Relaxed structures from a DFT study of Si substituting for Sc at the Σ5 (310)[001] symmetric tilt grain boundary in L12 Al3Sc

They can include metastable forms and reference structures, such as a clean host or a free molecule. Learned potentials proposed many of the starting structures, and made any amorphous part.

A periodic cell (Al132Sc43Si), relaxed in r2SCAN with the first 24 atoms held:
176
Lattice="8.1732 0 0 4.0866 12.923 0 0 0 29.1493" pbc="T T T"
Al 3.065 8.679 0.652
Al 7.152 8.679 0.652
Al 3.065 2.18 0.864
Al 7.152 2.18 0.864
Al 1.022 0.281 1.239
Al 5.108 0.281 1.239
Al 5.108 6.674 1.205
Al 9.195 6.674 1.205
Al 3.065 4.714 1.862
Al 7.152 4.714 1.862
Sc 7.152 11.267 1.947
Sc 11.238 11.267 1.947
Al 3.065 8.885 27.265
Al 7.152 8.885 27.265
Al 3.065 2.257 27.366
Al 7.152 2.257 27.366
Sc 5.108 10.694 28.375
Sc 9.195 10.694 28.375
Al 7.152 12.734 28.604
Al 11.238 12.734 28.604
Sc 5.108 3.984 28.725
Sc 9.195 3.984 28.725
Al 3.065 6.12 28.768
Al 7.152 6.12 28.768
Al 5.108 9.312 2.432
Al 9.195 9.312 2.434
Al 1.022 2.92 2.504
Al 5.109 2.921 2.503
Sc 3.065 7.359 3.218
Sc 7.152 7.358 3.218
Al 3.065 0.921 3.256
Al 7.152 0.921 3.256
Al 5.108 5.43 3.852
Al 9.195 5.43 3.852
Al 5.108 11.909 3.851
Al 9.194 11.909 3.852
Sc 3.066 3.519 4.537
Sc 7.152 3.519 4.537
Al 7.151 9.95 4.49
Al 11.237 9.95 4.49
Al 5.108 8.016 5.149
Al 9.194 8.016 5.148
Al 1.022 1.565 5.154
Al 5.108 1.566 5.154
Al 3.064 6.083 5.815
Al 7.151 6.083 5.815
Sc 7.15 12.545 5.79
Sc 11.237 12.545 5.79
Al 5.108 10.598 6.438
Al 9.194 10.598 6.438
Al 5.108 4.152 6.47
Al 9.194 4.15 6.471
Al 3.064 2.204 7.11
Al 7.151 2.204 7.111
Sc 3.063 8.657 7.11
Sc 7.151 8.657 7.109
Al 1.02 0.269 7.734
Al 5.107 0.269 7.735
Al 5.107 6.722 7.745
Al 9.193 6.72 7.746
Sc 3.064 4.785 8.421
Sc 7.149 4.784 8.421
Al 7.149 11.245 8.372
Al 11.237 11.246 8.371
Al 5.106 9.292 9.047
Al 9.192 9.295 9.044
Al 1.019 2.844 9.065
Al 5.107 2.845 9.069
Sc 3.063 0.892 9.674
Sc 7.15 0.892 9.677
Al 3.062 7.36 9.741
Al 7.151 7.356 9.748
Al 5.107 11.898 10.307
Al 9.192 11.898 10.309
Al 5.108 5.46 10.362
Al 9.187 5.454 10.363
Sc 7.15 9.955 10.916
Sc 11.235 9.956 10.914
Al 3.058 3.435 11.013
Al 7.158 3.44 11.022
Al 1.021 1.522 11.65
Al 5.11 1.519 11.656
Al 5.103 8.06 11.766
Al 9.193 8.06 11.777
Sc 3.063 6.021 12.335
Al 7.152 12.477 12.322
Al 11.238 12.476 12.324
Sc 7.144 6.023 12.378
Al 5.103 4.037 12.697
Al 9.201 4.038 12.708
Al 5.109 10.658 12.801
Al 9.192 10.662 12.797
Sc 3.064 2.224 13.796
Sc 7.159 2.236 13.817
Al 1.021 0.183 14.027
Al 5.112 0.181 14.037
Al 5.054 6.794 14.19
Al 9.218 6.793 14.175
Sc 3.051 8.933 14.167
Sc 7.158 8.912 14.173
Al 5.073 4.246 15.235
Al 9.208 4.281 15.287
Al 5.108 10.748 15.454
Al 9.199 10.718 15.453
Al 7.127 6.259 15.705
Al 7.159 12.645 15.81
Al 11.237 12.649 15.824
Al 3.014 6.225 15.862
Al 5.097 8.21 16.44
Sc 1.039 1.637 16.504
Sc 5.096 1.664 16.524
Al 9.176 8.149 16.483
Al 7.152 3.584 16.97
Al 3.028 3.655 17.053
Al 7.153 9.997 17.082
Al 11.229 9.985 17.084
Si 8.662 5.598 17.698
Sc 5.133 5.576 17.786
Al 5.103 12.01 17.835
Al 9.196 12.015 17.829
Al 3.058 1.027 18.427
Al 7.165 1.042 18.425
Al 2.986 7.433 18.398
Al 7.15 7.538 18.446
Al 1.029 3.059 19.021
Al 5.111 2.999 19.061
Sc 5.095 9.411 19.115
Sc 9.197 9.443 19.128
Al 3.003 4.928 19.659
Al 7.181 4.914 19.743
Al 7.146 11.367 19.73
Al 11.239 11.367 19.73
Al 9.2 6.809 20.323
Sc 1.025 0.378 20.367
Sc 5.114 0.399 20.355
Al 5.099 6.834 20.376
Al 3.057 2.341 21.001
Al 7.163 2.336 21.001
Al 3.055 8.774 21.038
Al 7.159 8.767 21.043
Sc 5.106 4.269 21.687
Sc 9.202 4.26 21.716
Al 5.109 10.719 21.687
Al 9.192 10.725 21.689
Al 3.058 6.199 22.31
Al 7.162 6.207 22.305
Al 7.155 12.662 22.307
Al 11.239 12.659 22.308
Al 1.023 1.678 22.942
Al 5.108 1.681 22.941
Sc 5.11 8.133 22.981
Sc 9.199 8.143 23.002
Al 3.07 3.632 23.621
Al 7.149 3.633 23.617
Al 7.151 10.078 23.642
Al 11.243 10.08 23.639
Al 5.108 5.568 24.318
Al 9.197 5.57 24.317
Sc 5.109 12.036 24.25
Sc 9.195 12.029 24.253
Al 3.068 1.026 24.877
Al 7.152 1.026 24.877
Al 3.07 7.457 24.937
Al 7.151 7.46 24.937
Sc 1.021 2.967 25.482
Sc 5.109 2.966 25.484
Al 5.108 9.484 25.587
Al 9.197 9.486 25.591
Al 7.151 11.402 26.226
Al 11.239 11.402 26.226
Al 3.068 4.861 26.34
Al 7.15 4.862 26.341
Al 1.021 0.447 26.896
Al 5.108 0.447 26.896
Sc 5.108 6.899 26.948
Sc 9.195 6.9 26.94

A slab (Al132Sc43Si), relaxed in r2SCAN with the first 24 atoms held:
176
Lattice="8.1732 0 0 4.0866 12.923 0 0 0 42.1" pbc="T T F"
Al 3.065 2.261 19.645
Al 7.152 2.261 19.645
Al 3.065 8.894 19.55
Al 7.152 8.894 19.55
Sc 5.108 10.706 20.662
Sc 9.195 10.706 20.662
Al 7.152 12.741 20.888
Al 11.238 12.741 20.888
Sc 5.108 3.992 20.997
Sc 9.195 3.992 20.997
Al 3.065 6.126 21.046
Al 7.152 6.126 21.046
Al 3.065 8.679 22.084
Al 7.152 8.679 22.084
Al 3.065 2.187 22.296
Al 7.152 2.187 22.296
Al 5.108 6.667 22.637
Al 9.195 6.667 22.637
Al 1.022 0.276 22.675
Al 5.108 0.276 22.675
Al 3.065 4.716 23.289
Al 7.152 4.716 23.289
Sc 7.152 11.261 23.374
Sc 11.238 11.261 23.374
Al 5.155 6.736 6.504
Al 9.15 6.74 6.505
Sc 7.151 8.969 6.652
Al 5.15 4.297 7.495
Al 9.152 4.3 7.497
Al 5.063 10.767 7.64
Al 9.245 10.768 7.636
Al 7.154 12.451 8.034
Al 3.067 6.282 8.145
Al 11.24 12.527 8.114
Al 7.153 6.258 8.207
Sc 1.046 1.64 8.615
Sc 5.089 1.64 8.615
Al 5.129 8.224 8.754
Al 9.167 8.223 8.756
Al 7.151 3.622 9.339
Al 3.064 3.659 9.278
Al 7.154 10.037 9.417
Al 11.24 10.095 9.431
Sc 5.101 5.62 10.14
Sc 9.204 5.62 10.141
Al 5.121 12.022 10.07
Al 9.184 12.022 10.068
Al 3.066 1.037 10.629
Al 7.152 1.021 10.614
Al 3.066 7.529 10.711
Al 7.154 7.52 10.746
Al 1.02 2.98 11.297
Al 5.115 2.979 11.297
Sc 5.108 9.433 11.436
Sc 9.198 9.433 11.436
Al 3.066 4.896 12.014
Al 7.153 4.899 12.019
Al 7.152 11.385 12.009
Al 11.24 11.391 11.986
Sc 1.022 0.398 12.616
Sc 5.11 0.398 12.616
Al 5.114 6.851 12.702
Al 9.194 6.852 12.702
Al 3.066 2.336 13.268
Al 7.153 2.335 13.268
Al 3.064 8.802 13.346
Al 7.152 8.792 13.351
Sc 5.109 4.264 13.97
Sc 9.197 4.264 13.97
Al 5.108 10.741 13.968
Al 9.198 10.741 13.968
Al 3.066 6.205 14.622
Al 7.153 6.204 14.624
Al 7.153 12.676 14.578
Al 11.24 12.678 14.576
Al 1.024 1.689 15.216
Al 5.108 1.688 15.216
Sc 9.197 8.15 15.286
Sc 5.108 8.15 15.286
Al 3.066 3.636 15.904
Al 7.153 3.636 15.902
Al 7.153 10.092 15.923
Al 11.239 10.092 15.926
Sc 5.109 12.044 16.528
Sc 9.196 12.044 16.528
Al 5.11 5.571 16.607
Al 9.195 5.571 16.607
Al 3.065 1.034 17.153
Al 7.152 1.035 17.153
Al 3.066 7.463 17.226
Al 7.152 7.463 17.225
Sc 1.023 2.97 17.768
Sc 5.108 2.97 17.767
Al 5.109 9.496 17.875
Al 9.195 9.496 17.875
Al 7.153 11.413 18.506
Al 11.239 11.414 18.506
Al 3.066 4.867 18.623
Al 7.152 4.868 18.621
Al 1.022 0.453 19.178
Al 5.109 0.453 19.177
Sc 5.109 6.91 19.225
Sc 9.195 6.91 19.225
Al 1.02 2.924 23.931
Al 5.108 2.924 23.931
Al 5.109 9.308 23.862
Al 9.195 9.308 23.862
Sc 3.065 7.355 24.645
Sc 7.152 7.354 24.645
Al 3.065 0.918 24.687
Al 7.152 0.919 24.686
Al 5.109 5.43 25.288
Al 9.194 5.43 25.289
Al 5.111 11.906 25.281
Al 9.195 11.907 25.281
Al 7.153 9.947 25.921
Al 11.239 9.949 25.917
Sc 3.064 3.518 25.963
Sc 7.151 3.517 25.963
Al 1.023 1.566 26.592
Al 5.107 1.566 26.592
Al 5.11 8.013 26.578
Al 9.195 8.012 26.577
Al 3.065 6.079 27.247
Al 7.151 6.078 27.25
Sc 7.153 12.544 27.219
Sc 11.239 12.547 27.218
Al 5.109 4.149 27.91
Al 9.194 4.147 27.911
Al 5.112 10.601 27.869
Al 9.193 10.6 27.868
Al 7.152 2.213 28.549
Sc 3.066 8.657 28.523
Sc 7.153 8.653 28.536
Al 3.064 2.203 28.553
Al 1.032 0.277 29.176
Al 5.101 0.276 29.176
Al 5.105 6.724 29.188
Al 9.199 6.724 29.188
Al 7.153 11.249 29.826
Al 11.24 11.265 29.785
Sc 3.065 4.777 29.86
Sc 7.152 4.795 29.878
Al 1.024 2.853 30.514
Al 5.108 2.852 30.516
Al 5.118 9.299 30.466
Al 9.187 9.3 30.466
Sc 3.067 0.901 31.143
Sc 7.153 0.921 31.098
Al 3.065 7.367 31.154
Al 7.154 7.375 31.182
Al 5.115 11.904 31.782
Al 9.192 11.903 31.786
Al 5.095 5.44 31.859
Al 9.211 5.441 31.859
Sc 11.24 10.014 32.261
Sc 7.153 9.947 32.408
Al 3.066 3.495 32.501
Al 7.151 3.487 32.488
Al 1.018 1.532 33.121
Al 5.115 1.533 33.121
Al 5.081 8.08 33.161
Al 9.222 8.079 33.16
Sc 7.154 6.108 33.801
Al 11.239 12.526 33.761
Sc 3.064 6.145 33.858
Al 7.152 12.414 33.903
Al 5.11 4.097 34.314
Al 9.195 4.097 34.313
Al 4.993 10.621 34.343
Al 9.316 10.619 34.347
Si 3.06 8.785 34.773
Sc 3.065 2.145 35.093
Sc 7.153 2.197 35.099
Al 0.984 0.171 35.578
Al 5.146 0.17 35.58

A slab (Al132Sc43Si), relaxed in r2SCAN with the first 24 atoms held:
176
Lattice="8.1732 0 0 4.0866 12.923 0 0 0 42.1" pbc="T T F"
Al 3.065 2.261 19.645
Al 7.152 2.261 19.645
Al 3.065 8.894 19.55
Al 7.152 8.894 19.55
Sc 5.108 10.706 20.662
Sc 9.195 10.706 20.662
Al 7.152 12.741 20.888
Al 11.238 12.741 20.888
Sc 5.108 3.992 20.997
Sc 9.195 3.992 20.997
Al 3.065 6.126 21.046
Al 7.152 6.126 21.046
Al 3.065 8.679 22.084
Al 7.152 8.679 22.084
Al 3.065 2.187 22.296
Al 7.152 2.187 22.296
Al 5.108 6.667 22.637
Al 9.195 6.667 22.637
Al 1.022 0.276 22.675
Al 5.108 0.276 22.675
Al 3.065 4.716 23.289
Al 7.152 4.716 23.289
Sc 7.152 11.261 23.374
Sc 11.238 11.261 23.374
Al 5.186 6.673 6.504
Al 9.09 6.761 6.495
Sc 7.019 8.99 6.67
Si 3.886 8.852 6.794
Al 5.077 4.29 7.492
Al 9.137 4.306 7.473
Al 9.286 10.661 7.585
Al 5.08 10.964 7.565
Al 7.213 12.436 8.026
Al 3.057 6.325 8.137
Al 11.188 12.534 8.125
Al 7.138 6.246 8.235
Sc 1.04 1.611 8.595
Sc 5.078 1.658 8.63
Al 9.077 8.204 8.769
Al 5.202 8.194 8.873
Al 3.039 3.644 9.278
Al 7.147 3.62 9.311
Al 11.286 10.02 9.356
Al 7.122 10.055 9.428
Al 9.18 11.994 10.041
Sc 9.203 5.619 10.131
Al 5.113 11.993 10.074
Sc 5.092 5.587 10.159
Al 3.054 1.026 10.624
Al 7.151 1.006 10.605
Al 3.077 7.518 10.731
Al 7.16 7.505 10.785
Al 1.015 2.966 11.286
Al 5.109 2.963 11.297
Sc 9.206 9.426 11.416
Sc 5.1 9.427 11.47
Al 3.06 4.886 12.014
Al 7.153 4.889 12.02
Al 7.152 11.373 12.007
Al 11.235 11.381 11.982
Sc 1.019 0.387 12.619
Sc 5.105 0.387 12.599
Al 5.109 6.841 12.709
Al 9.198 6.849 12.701
Al 3.063 2.326 13.259
Al 7.149 2.325 13.269
Al 3.059 8.796 13.352
Al 7.159 8.788 13.359
Sc 5.108 4.258 13.966
Sc 9.196 4.257 13.964
Al 5.106 10.739 13.977
Al 9.199 10.736 13.965
Al 3.065 6.199 14.624
Al 7.155 6.199 14.624
Al 7.153 12.669 14.576
Al 11.235 12.668 14.571
Al 1.022 1.682 15.215
Al 5.106 1.681 15.212
Sc 5.108 8.146 15.287
Sc 9.199 8.145 15.289
Al 3.066 3.631 15.899
Al 7.152 3.629 15.9
Al 7.154 10.088 15.925
Al 11.238 10.089 15.928
Sc 5.109 12.039 16.529
Sc 9.194 12.04 16.529
Al 5.111 5.567 16.607
Al 9.195 5.568 16.607
Al 3.065 1.031 17.152
Al 7.151 1.031 17.151
Al 3.065 7.461 17.226
Al 7.153 7.46 17.227
Sc 1.023 2.966 17.764
Sc 5.107 2.966 17.766
Al 5.109 9.493 17.877
Al 9.195 9.494 17.876
Al 7.153 11.412 18.507
Al 11.239 11.412 18.507
Al 3.065 4.865 18.622
Al 7.153 4.865 18.62
Al 1.022 0.452 19.177
Al 5.109 0.452 19.176
Sc 5.108 6.908 19.226
Sc 9.196 6.909 19.226
Al 1.021 2.923 23.929
Al 5.108 2.923 23.929
Al 5.109 9.308 23.863
Al 9.196 9.308 23.864
Sc 3.065 7.354 24.644
Sc 7.152 7.353 24.644
Al 3.064 0.915 24.686
Al 7.151 0.915 24.686
Al 5.108 5.429 25.287
Al 9.195 5.43 25.287
Al 5.109 11.904 25.281
Al 9.196 11.904 25.281
Al 7.152 9.945 25.919
Al 11.239 9.945 25.919
Sc 3.063 3.516 25.958
Sc 7.15 3.516 25.958
Al 1.021 1.564 26.587
Al 5.107 1.565 26.587
Al 5.108 8.012 26.576
Al 9.195 8.012 26.576
Al 3.063 6.079 27.248
Al 7.15 6.079 27.248
Sc 7.152 12.541 27.222
Sc 11.239 12.541 27.222
Al 5.107 4.146 27.904
Al 9.194 4.146 27.904
Al 5.108 10.597 27.869
Al 9.194 10.597 27.869
Al 3.064 2.208 28.545
Al 7.151 2.208 28.545
Sc 3.065 8.655 28.533
Sc 7.152 8.654 28.533
Al 1.022 0.277 29.17
Al 5.109 0.277 29.17
Al 5.108 6.727 29.181
Al 9.194 6.727 29.181
Al 7.152 11.25 29.813
Al 11.239 11.25 29.813
Sc 3.065 4.791 29.867
Sc 7.151 4.791 29.867
Al 1.022 2.849 30.499
Al 5.109 2.849 30.499
Al 5.108 9.301 30.47
Al 9.195 9.301 30.47
Sc 3.065 0.907 31.115
Sc 7.152 0.907 31.115
Al 3.064 7.376 31.182
Al 7.151 7.376 31.182
Al 5.109 11.906 31.744
Al 9.195 11.906 31.744
Al 5.108 5.422 31.835
Al 9.195 5.422 31.835
Sc 7.152 9.973 32.37
Sc 11.239 9.973 32.37
Al 3.064 3.471 32.479
Al 7.151 3.471 32.479
Al 1.022 1.52 33.118
Al 5.109 1.52 33.118
Al 5.107 8.034 33.09
Al 9.194 8.034 33.09
Sc 3.064 6.075 33.78
Sc 7.151 6.075 33.78
Al 7.152 12.476 33.857
Al 11.238 12.476 33.857
Al 5.108 4.102 34.297
Al 9.195 4.102 34.297
Al 5.11 10.725 34.256
Al 9.197 10.725 34.256
Sc 3.064 2.188 35.086
Sc 7.151 2.188 35.086
Al 1.02 0.212 35.594
Al 5.106 0.212 35.594

A slab (Al132Sc43Si), relaxed in r2SCAN with the first 24 atoms held:
176
Lattice="8.1732 0 0 4.0866 12.923 0 0 0 42.1" pbc="T T F"
Al 3.065 2.261 19.645
Al 7.152 2.261 19.645
Al 3.065 8.894 19.55
Al 7.152 8.894 19.55
Sc 5.108 10.706 20.662
Sc 9.195 10.706 20.662
Al 7.152 12.741 20.888
Al 11.238 12.741 20.888
Sc 5.108 3.992 20.997
Sc 9.195 3.992 20.997
Al 3.065 6.126 21.046
Al 7.152 6.126 21.046
Al 3.065 8.679 22.084
Al 7.152 8.679 22.084
Al 3.065 2.187 22.296
Al 7.152 2.187 22.296
Al 5.108 6.667 22.637
Al 9.195 6.667 22.637
Al 1.022 0.276 22.675
Al 5.108 0.276 22.675
Al 3.065 4.716 23.289
Al 7.152 4.716 23.289
Sc 7.152 11.261 23.374
Sc 11.238 11.261 23.374
Al 9.233 6.733 6.529
Al 5.076 6.771 6.508
Sc 7.179 8.925 6.633
Sc 3.035 9.009 6.667
Si 3.045 2.51 7.2
Al 9.385 4.207 7.549
Al 4.999 4.28 7.501
Al 5.169 10.824 7.554
Al 9.11 10.907 7.56
Al 11.262 12.492 8.002
Al 7.036 12.718 8.012
Al 3.075 6.311 8.201
Al 7.144 6.348 8.164
Sc 5.114 1.659 8.669
Al 5.104 8.273 8.777
Al 9.197 8.258 8.78
Al 7.2 3.605 9.203
Al 7.157 10.038 9.396
Al 11.235 10.066 9.396
Al 3.073 3.641 9.488
Al 5.11 12.039 10.017
Al 9.192 12.009 10.046
Sc 5.141 5.612 10.137
Sc 9.178 5.6 10.123
Al 7.219 1.031 10.532
Al 3.019 1.019 10.62
Al 7.158 7.54 10.75
Al 3.068 7.521 10.751
Al 1.023 2.957 11.278
Al 5.129 2.964 11.305
Sc 5.111 9.428 11.458
Sc 9.194 9.44 11.457
Al 3.064 4.927 12.039
Al 7.166 4.89 12.006
Al 7.146 11.393 11.988
Al 11.245 11.384 11.973
Sc 1.016 0.379 12.611
Sc 5.119 0.382 12.607
Al 9.192 6.849 12.705
Al 5.117 6.852 12.709
Al 3.06 2.327 13.257
Al 7.164 2.321 13.263
Al 3.066 8.796 13.36
Al 7.154 8.795 13.361
Sc 5.116 4.252 13.947
Sc 9.196 4.268 13.978
Al 5.106 10.74 13.966
Al 9.199 10.741 13.97
Al 3.071 6.205 14.619
Al 7.152 6.204 14.618
Al 7.155 12.678 14.569
Al 11.238 12.671 14.568
Al 1.023 1.686 15.207
Al 5.11 1.683 15.211
Sc 9.196 8.147 15.293
Sc 5.111 8.154 15.294
Al 3.071 3.625 15.891
Al 7.151 3.629 15.895
Al 7.154 10.092 15.929
Al 11.238 10.09 15.928
Sc 5.109 12.044 16.524
Sc 9.196 12.043 16.527
Al 5.109 5.565 16.6
Al 9.198 5.568 16.606
Al 3.067 1.033 17.149
Al 7.151 1.033 17.148
Al 3.066 7.464 17.228
Al 7.152 7.462 17.227
Sc 1.023 2.968 17.761
Sc 5.109 2.968 17.767
Al 5.109 9.497 17.876
Al 9.196 9.496 17.879
Al 7.153 11.413 18.506
Al 11.239 11.414 18.506
Al 3.065 4.864 18.623
Al 7.154 4.864 18.623
Al 1.022 0.453 19.175
Al 5.109 0.453 19.176
Sc 5.109 6.908 19.223
Sc 9.196 6.907 19.222
Al 1.021 2.923 23.929
Al 5.107 2.923 23.929
Al 5.109 9.308 23.863
Al 9.196 9.308 23.863
Sc 3.065 7.354 24.644
Sc 7.152 7.354 24.645
Al 3.064 0.916 24.686
Al 7.151 0.916 24.686
Al 5.108 5.43 25.287
Al 9.195 5.43 25.288
Al 5.109 11.904 25.281
Al 9.196 11.905 25.281
Al 7.152 9.946 25.919
Al 11.239 9.946 25.919
Sc 3.063 3.516 25.958
Sc 7.15 3.516 25.958
Al 1.021 1.565 26.587
Al 5.107 1.565 26.587
Al 5.109 8.013 26.576
Al 9.195 8.013 26.576
Al 3.064 6.08 27.248
Al 7.15 6.08 27.248
Sc 7.152 12.542 27.221
Sc 11.239 12.542 27.222
Al 5.107 4.147 27.904
Al 9.194 4.147 27.904
Al 5.108 10.598 27.869
Al 9.195 10.598 27.87
Al 3.064 2.209 28.545
Al 7.151 2.209 28.545
Sc 3.065 8.656 28.533
Sc 7.152 8.656 28.533
Al 1.022 0.278 29.17
Al 5.109 0.278 29.17
Al 5.108 6.729 29.181
Al 9.195 6.729 29.181
Al 7.152 11.252 29.813
Al 11.239 11.252 29.813
Sc 3.065 4.793 29.867
Sc 7.151 4.793 29.867
Al 1.022 2.852 30.5
Al 5.109 2.852 30.5
Al 5.108 9.303 30.47
Al 9.195 9.303 30.47
Sc 3.065 0.909 31.115
Sc 7.152 0.909 31.115
Al 3.065 7.378 31.182
Al 7.151 7.378 31.182
Al 5.109 11.909 31.744
Al 9.196 11.909 31.744
Al 5.109 5.424 31.835
Al 9.195 5.424 31.835
Sc 7.153 9.976 32.37
Sc 11.239 9.976 32.37
Al 3.064 3.474 32.479
Al 7.151 3.474 32.479
Al 1.022 1.523 33.119
Al 5.109 1.523 33.118
Al 5.107 8.037 33.091
Al 9.194 8.037 33.091
Sc 3.065 6.078 33.78
Sc 7.151 6.078 33.78
Al 7.152 12.479 33.858
Al 11.239 12.479 33.858
Al 5.108 4.105 34.298
Al 9.195 4.105 34.298
Al 5.111 10.728 34.256
Al 9.197 10.728 34.256
Sc 3.065 2.191 35.087
Sc 7.152 2.191 35.087
Al 1.02 0.215 35.594
Al 5.107 0.215 35.594
